Relaxed crystal structures

Cd4Ge3SiAs8 (P-4), relaxed in r2SCAN+rVV10:
{"group": "P-4", "cell": {"a": 5.942, "c": 11.149}, "sites": [["Cd", "1a", 0, 0, 0], ["Cd", "1d", 0.5, 0.5, 0.5], ["Cd", "2g", 0, 0.5, 0.2469], ["Si", "1c", 0.5, 0.5, 0], ["Ge", "1b", 0, 0, 0.5], ["Ge", "2g", 0, 0.5, 0.7524], ["As", "4h", 0.2841, 0.2551, 0.1207], ["As", "4h", 0.7784, 0.7506, 0.6264]]}

Cd4SnGe2SiAs8 (P-4), relaxed in r2SCAN+rVV10:
{"group": "P-4", "cell": {"a": 5.98, "c": 11.344}, "sites": [["Cd", "1a", 0, 0, 0], ["Cd", "1d", 0.5, 0.5, 0.5], ["Cd", "2g", 0, 0.5, 0.2411], ["Si", "1c", 0.5, 0.5, 0], ["Sn", "1b", 0, 0, 0.5], ["Ge", "2g", 0, 0.5, 0.7586], ["As", "4h", 0.283, 0.2541, 0.1174], ["As", "4h", 0.7676, 0.7379, 0.6353]]}

Cd4SnGe2SiAs8 (P2), relaxed in r2SCAN+rVV10:
{"group": "P2", "cell": {"a": 5.983, "b": 11.351, "c": 5.972, "beta": 89.97}, "sites": [["Cd", "1a", 0, 0, 0], ["Si", "1d", 0.5, 0.0002, 0.5], ["Cd", "1c", 0.5, 0.2529, 0], ["Sn", "1b", 0, 0.254, 0.5], ["Cd", "1d", 0.5, 0.5118, 0.5], ["Ge", "1a", 0, 0.5124, 0], ["Cd", "1b", 0, 0.7592, 0.5], ["Ge", "1c", 0.5, 0.7584, 0], ["As", "2e", 0.2675, 0.118, 0.2734], ["As", "2e", 0.2326, 0.3886, 0.7635], ["As", "2e", 0.7518, 0.6357, 0.7771], ["As", "2e", 0.717, 0.8819, 0.2566]]}

Cd4SnGe2SiAs8 (P1), relaxed in r2SCAN+rVV10:
{"group": "P1", "cell": {"a": 11.95, "b": 5.98, "c": 7.074, "alpha": 115, "beta": 115, "gamma": 89.97}, "sites": [["Cd", "1a", 0, 0, 0], ["Cd", "1a", 0.5078, 0.0069, 0.0218], ["Cd", "1a", 0.1273, 0.7568, 0.5166], ["Cd", "1a", 0.6302, 0.7503, 0.5054], ["Si", "1a", 0.2492, 0.4983, 0.0077], ["Ge", "1a", 0.7591, 0.5092, 0.0149], ["Sn", "1a", 0.3764, 0.2527, 0.5106], ["Ge", "1a", 0.8812, 0.255, 0.5116], ["As", "1a", 0.1939, 0.3883, 0.2437], ["As", "1a", 0.4224, 0.8464, 0.2424], ["As", "1a", 0.3133, 0.1583, 0.7844], ["As", "1a", 0.0701, 0.5973, 0.7657], ["As", "1a", 0.7096, 0.3809, 0.2616], ["As", "1a", 0.9311, 0.8836, 0.2629], ["As", "1a", 0.8135, 0.1572, 0.7538], ["As", "1a", 0.5768, 0.618, 0.773]]}
